Relaxed structures: P-6m2 MoC(10-10) on P42/mnm MgSb2O6(100)

10 cells of MoC(10-10) on 2 of MgSb2O6(100), with [1-21-9] along [001]; the film is strained by +3.8% and +1.1% in the plane and −1.5% along its normal. The learned potential PET-MAD placed the film on the substrate, for up to three pairs of terminations. DFT then relaxed up to 6 Å on each side of the interface, with the rest of the substrate held and the rest of the film rigid, and the same atoms of each slab alone.

The interface (50 C, 16 Mg, 50 Mo, 96 O and 32 Sb atoms), relaxed in r2SCAN+rVV10:
244
Lattice="0 9.2538 0 -9.3006 0 0 0 0 43.2" pbc="T T F"
O -6.383 2.961 6.515
O -1.733 2.961 6.515
O -6.38 6.292 6.516
O -1.729 6.292 6.516
O -6.156 0 6.645
O -1.505 0 6.645
Mg -6.933 4.627 7.489
Mg -2.282 4.627 7.489
Sb -6.891 1.557 7.624
Sb -2.241 1.557 7.624
Sb -6.89 7.695 7.623
Sb -2.24 7.695 7.623
O -7.99 0 8.349
O -3.34 0 8.349
O -8.031 3.017 8.461
O -3.381 3.017 8.461
O -8.033 6.237 8.46
O -3.382 6.237 8.46
O -5.622 1.556 9.1
O -0.971 1.556 9.1
O -5.605 4.627 9.066
O -0.955 4.627 9.066
O -5.623 7.698 9.101
O -0.973 7.698 9.101
Mg -9.277 0 9.978
Mg -4.627 0 9.978
Sb -4.665 3.082 9.951
Sb -0.014 3.082 9.951
Sb -4.665 6.173 9.95
Sb -0.015 6.173 9.95
O -8.414 4.628 10.828
O -3.764 4.628 10.828
O -8.358 1.589 10.861
O -3.708 1.589 10.861
O -8.358 7.665 10.861
O -3.708 7.665 10.861
O -6.079 0.001 11.416
O -1.429 0.001 11.416
O -6.045 3.043 11.379
O -1.395 3.043 11.379
O -6.044 6.211 11.38
O -1.394 6.211 11.38
Sb -6.975 1.55 12.295
Sb -2.325 1.55 12.295
Mg -6.975 4.627 12.295
Mg -2.325 4.627 12.295
Sb -6.975 7.703 12.295
Sb -2.325 7.703 12.295
O -7.864 0 13.183
O -3.213 0 13.183
O -7.896 3.041 13.215
O -3.246 3.041 13.215
O -7.896 6.212 13.215
O -3.246 6.212 13.215
O -5.571 1.585 13.699
O -0.921 1.585 13.699
O -5.539 4.627 13.731
O -0.888 4.627 13.731
O -5.571 7.668 13.699
O -0.921 7.668 13.699
Mg -4.65 0 14.62
Mg 0 0 14.62
Sb -4.65 3.076 14.62
Sb 0 3.076 14.62
Sb -4.65 6.177 14.62
Sb 0 6.177 14.62
O -8.38 1.585 15.54
O -3.729 1.585 15.54
O -8.412 4.627 15.508
O -3.762 4.627 15.508
O -8.38 7.668 15.54
O -3.729 7.668 15.54
O -6.055 3.041 16.024
O -1.404 3.041 16.024
O -6.055 6.212 16.024
O -1.404 6.212 16.024
O -6.087 0 16.056
O -1.437 0 16.056
Sb -6.975 1.55 16.945
Sb -2.325 1.55 16.945
Mg -6.975 4.627 16.945
Mg -2.325 4.627 16.945
Sb -6.975 7.703 16.945
Sb -2.325 7.703 16.945
O -7.864 0 17.833
O -3.213 0 17.833
O -7.896 3.041 17.866
O -3.246 3.041 17.866
O -7.896 6.212 17.866
O -3.246 6.212 17.866
O -5.571 1.585 18.349
O -0.921 1.585 18.349
O -5.571 7.668 18.349
O -0.921 7.668 18.349
O -5.539 4.627 18.382
O -0.888 4.627 18.382
Mg -4.65 0 19.27
Mg 0 0 19.27
Sb -4.65 3.076 19.27
Sb 0 3.076 19.27
Sb -4.65 6.177 19.27
Sb 0 6.177 19.27
O -3.734 1.579 20.14
O -8.375 1.591 20.222
O -8.406 4.619 20.162
O -3.763 4.627 20.16
O -8.353 7.669 20.197
O -3.749 7.666 20.187
O -1.459 0.009 20.676
O -6.028 3.028 20.74
O -1.415 3.046 20.666
O -6.034 6.187 20.666
O -1.422 6.222 20.654
O -6.065 0.031 20.756
Sb -2.373 1.563 21.549
Mg -2.336 4.628 21.624
Sb -6.912 7.687 21.593
Sb -2.342 7.718 21.561
Sb -6.989 1.558 21.652
Mg -6.958 4.612 21.657
O -3.271 0.019 22.412
O -3.324 2.999 22.491
O -7.856 6.228 22.474
O -7.821 9.213 22.545
O -7.928 2.989 22.616
O -3.183 6.251 22.585
O -0.998 1.537 22.95
O -0.763 4.688 22.932
O -5.468 7.642 22.97
O -0.968 7.689 22.983
O -5.624 1.605 23.165
O -5.506 4.681 23.178
Mg -0.114 9.237 23.733
Mg -4.714 9.252 23.78
Sb -9.243 6.217 23.904
Sb -0.16 3.059 23.952
Sb -4.633 3.11 24.062
Sb -4.511 6.166 24.063
O -3.362 4.478 24.692
O -8.584 1.22 24.995
O -3.197 1.802 24.971
O -7.698 4.297 25.029
O -6.935 7.079 25.017
O -3.39 8.409 24.98
C -2.626 2.225 26.173
C -5.328 3.21 26.195
C -8.977 1.4 26.306
C -8.085 4.196 26.309
C -4.467 6.114 26.34
C -7.193 6.948 26.276
C -3.458 8.722 26.279
C -6.215 0.423 26.358
C -1.532 5.136 26.417
C -0.658 7.968 26.367
Mo -0.692 3.282 26.941
Mo -3.448 4.226 26.887
Mo -1.58 0.429 27.017
Mo -4.401 1.373 26.998
Mo -7.145 2.285 27.006
Mo -6.264 5.087 26.991
Mo -9.097 6.043 27.047
Mo -2.5 6.964 27.015
Mo -8.099 8.809 27.04
Mo -5.36 7.915 27.068
C -1.141 1.879 28.615
C -3.916 2.807 28.61
C -6.703 3.7 28.635
C -2.997 5.566 28.622
C -4.845 0.025 28.663
C -7.639 0.953 28.663
C -0.201 4.63 28.651
C -5.794 6.464 28.658
C -8.571 7.427 28.669
C -2.066 8.346 28.665
Mo -2.067 3.719 29.446
Mo -4.848 4.635 29.45
Mo -0.213 0.017 29.475
Mo -2.996 0.951 29.468
Mo -5.782 1.871 29.473
Mo -8.579 2.789 29.459
Mo -7.639 5.561 29.472
Mo -1.135 6.491 29.478
Mo -3.922 7.418 29.478
Mo -6.715 8.344 29.489
C -6.249 0.478 31.131
C -9.039 1.403 31.131
C -2.529 2.329 31.131
C -5.319 3.254 31.131
C -8.109 4.179 31.131
C -1.599 5.105 31.131
C -4.389 6.03 31.131
C -7.179 6.956 31.131
C -0.669 7.881 31.131
C -3.459 8.806 31.131
Mo -1.601 0.481 31.955
Mo -4.391 1.406 31.955
Mo -7.182 2.332 31.955
Mo -0.671 3.257 31.955
Mo -3.461 4.182 31.955
Mo -6.252 5.108 31.955
Mo -9.042 6.033 31.955
Mo -2.531 6.958 31.955
Mo -5.321 7.884 31.955
Mo -8.112 8.809 31.955
C -4.856 0.016 33.618
C -7.646 0.942 33.618
C -1.136 1.867 33.618
C -3.926 2.792 33.618
C -6.716 3.718 33.618
C -0.206 4.643 33.618
C -2.996 5.568 33.618
C -5.786 6.494 33.618
C -8.576 7.419 33.618
C -2.066 8.345 33.618
Mo -0.205 0.02 34.442
Mo -2.995 0.946 34.442
Mo -5.785 1.871 34.442
Mo -8.575 2.796 34.442
Mo -2.065 3.722 34.442
Mo -4.855 4.647 34.442
Mo -7.645 5.572 34.442
Mo -1.135 6.498 34.442
Mo -3.925 7.423 34.442
Mo -6.715 8.349 34.442
C -6.251 0.477 36.191
C -9.041 1.402 36.191
C -2.531 2.328 36.191
C -5.321 3.253 36.191
C -8.111 4.178 36.191
C -1.601 5.104 36.191
C -4.391 6.029 36.191
C -7.181 6.955 36.191
C -0.671 7.88 36.191
C -3.461 8.805 36.191
Mo -1.599 0.481 36.823
Mo -4.389 1.406 36.823
Mo -7.18 2.332 36.823
Mo -0.669 3.257 36.823
Mo -3.459 4.182 36.823
Mo -6.25 5.108 36.823
Mo -9.04 6.033 36.823
Mo -2.529 6.958 36.823
Mo -5.319 7.884 36.823
Mo -8.11 8.809 36.823

The strained slab of P-6m2 MoC(10-10) alone (50 C and 50 Mo atoms), relaxed in r2SCAN+rVV10:
100
Lattice="0 9.2538 0 -9.3006 0 0 0 0 24" pbc="T T F"
C -6.346 0.473 6.779
C -9.136 1.399 6.779
C -2.626 2.324 6.779
C -5.416 3.249 6.779
C -8.206 4.175 6.779
C -1.696 5.1 6.779
C -4.486 6.026 6.779
C -7.276 6.951 6.779
C -0.765 7.876 6.779
C -3.556 8.802 6.779
Mo -1.696 0.473 7.321
Mo -4.486 1.398 7.321
Mo -7.276 2.324 7.321
Mo -0.766 3.249 7.321
Mo -3.556 4.174 7.321
Mo -6.346 5.1 7.321
Mo -9.136 6.025 7.321
Mo -2.626 6.951 7.321
Mo -5.416 7.876 7.321
Mo -8.206 8.801 7.321
C -4.951 0.011 9.025
C -7.741 0.937 9.025
C -1.23 1.862 9.025
C -4.021 2.787 9.025
C -6.811 3.713 9.025
C -0.3 4.638 9.025
C -3.091 5.563 9.025
C -5.881 6.489 9.025
C -8.671 7.414 9.025
C -2.16 8.339 9.025
Mo -0.3 0.01 9.823
Mo -3.091 0.936 9.823
Mo -5.881 1.861 9.823
Mo -8.671 2.786 9.823
Mo -2.161 3.712 9.823
Mo -4.951 4.637 9.824
Mo -7.741 5.562 9.823
Mo -1.231 6.488 9.823
Mo -4.021 7.413 9.824
Mo -6.811 8.339 9.824
C -6.345 0.472 11.488
C -9.135 1.397 11.488
C -2.625 2.322 11.488
C -5.415 3.248 11.488
C -8.205 4.173 11.488
C -1.695 5.098 11.488
C -4.485 6.024 11.488
C -7.275 6.949 11.488
C -0.765 7.875 11.488
C -3.555 8.8 11.488
Mo -1.697 0.474 12.312
Mo -4.487 1.4 12.312
Mo -7.277 2.325 12.312
Mo -0.767 3.251 12.312
Mo -3.557 4.176 12.312
Mo -6.347 5.101 12.312
Mo -9.137 6.027 12.312
Mo -2.627 6.952 12.312
Mo -5.417 7.877 12.312
Mo -8.207 8.803 12.312
C -4.952 0.01 13.975
C -7.742 0.935 13.975
C -1.232 1.861 13.975
C -4.022 2.786 13.975
C -6.812 3.711 13.975
C -0.301 4.637 13.975
C -3.092 5.562 13.975
C -5.882 6.487 13.975
C -8.672 7.413 13.975
C -2.162 8.338 13.975
Mo -0.301 0.014 14.799
Mo -3.091 0.939 14.799
Mo -5.881 1.865 14.799
Mo -8.671 2.79 14.799
Mo -2.161 3.715 14.799
Mo -4.951 4.641 14.799
Mo -7.741 5.566 14.799
Mo -1.231 6.492 14.799
Mo -4.021 7.417 14.799
Mo -6.811 8.342 14.799
C -6.347 0.471 16.547
C -9.137 1.396 16.547
C -2.627 2.321 16.547
C -5.417 3.247 16.547
C -8.207 4.172 16.547
C -1.697 5.098 16.547
C -4.487 6.023 16.547
C -7.277 6.948 16.547
C -0.767 7.874 16.547
C -3.557 8.799 16.547
Mo -1.695 0.474 17.179
Mo -4.485 1.4 17.179
Mo -7.276 2.325 17.179
Mo -0.765 3.25 17.179
Mo -3.555 4.176 17.179
Mo -6.346 5.101 17.179
Mo -9.136 6.027 17.179
Mo -2.625 6.952 17.179
Mo -5.415 7.877 17.179
Mo -8.206 8.803 17.179
